Relaxed structures from a DFT study of a free-standing (110) film of 6 cation layers cut from tetragonal (P42/nmc) HfO2; indexed on a 3.6 × 3.6 × 5.2 Å cell, at -3% biaxial strain, bare

They can include metastable forms, forms that only their symmetry keeps from distorting, and reference structures, such as a clean host or a free molecule. Many lattices were held, and may come from another functional. Learned potentials proposed many of the starting structures, and made any amorphous part.

A bulk crystal (HfO2), relaxed in r2SCAN+rVV10 with the lattice of the film's plane held:
{"group": "Ccce", "origin": 2, "cell": {"a": 4.891, "b": 5.104, "c": 5.002}, "sites": [["Hf", "4a", 0, 0.25, 0.25], ["O", "8h", 0.25, 0, 0.0372]]}

A film (12 Hf and 24 O atoms), relaxed in r2SCAN+rVV10:
36
Lattice="4.8908 0 0 0 5.0023 0 0 0 29" pbc="T T F"
O 1.225 1.267 7.022
O 3.668 3.737 7.023
Hf 2.447 0.001 7.975
Hf 0.002 2.502 8.039
O 3.669 1.202 9.006
O 1.225 3.801 9.006
O 1.195 1.308 9.599
O 3.7 3.695 9.599
Hf 0.001 0.001 10.649
Hf 2.447 2.502 10.621
O 3.719 1.388 11.752
O 1.175 3.616 11.752
O 1.229 1.092 12.076
O 3.664 3.913 12.076
Hf 0.001 2.503 13.164
Hf 2.447 0.002 13.272
O 3.667 1.092 14.503
O 1.222 1.466 14.499
O 3.672 3.54 14.499
O 1.227 3.914 14.503
Hf 0.002 0.002 15.73
Hf 2.447 2.503 15.834
O 1.223 1.095 16.922
O 3.671 3.912 16.922
O 3.623 1.388 17.25
O 1.271 3.62 17.249
Hf 2.447 0.002 18.351
Hf 0.001 2.504 18.379
O 1.251 1.307 19.401
O 3.644 3.701 19.401
O 3.669 1.206 19.995
O 1.226 3.802 19.995
Hf 0.001 0.003 21.024
Hf 2.447 2.504 20.964
O 1.222 1.269 21.977
O 3.671 3.739 21.978

A film (12 Hf and 24 O atoms), relaxed in r2SCAN+rVV10:
36
Lattice="4.8908 0 0 0 5.0023 0 0 0 29.1" pbc="T T F"
O 3.622 1.186 6.989
O 1.177 3.687 6.989
Hf 4.844 2.437 7.96
Hf 2.399 4.938 7.959
O 1.177 1.187 8.925
O 3.622 3.688 8.925
O 3.621 1.186 9.615
O 1.176 3.687 9.615
Hf 2.389 2.427 10.612
Hf 4.835 4.929 10.612
O 1.165 1.179 11.632
O 3.61 3.681 11.632
O 3.609 1.179 12.213
O 1.164 3.68 12.213
Hf 4.831 2.43 13.24
Hf 2.386 4.931 13.24
O 1.16 1.176 14.272
O 3.606 3.678 14.272
O 3.605 1.176 14.828
O 1.16 3.677 14.828
Hf 2.383 2.427 15.86
Hf 4.828 4.928 15.86
O 1.16 1.177 16.886
O 3.605 3.678 16.886
O 3.605 1.177 17.468
O 1.16 3.678 17.468
Hf 4.828 2.428 18.488
Hf 2.382 4.929 18.488
O 1.159 1.176 19.484
O 3.604 3.678 19.484
O 3.604 1.176 20.175
O 1.159 3.677 20.175
Hf 2.381 2.426 21.141
Hf 4.826 4.927 21.14
O 1.158 1.176 22.111
O 3.604 3.677 22.111
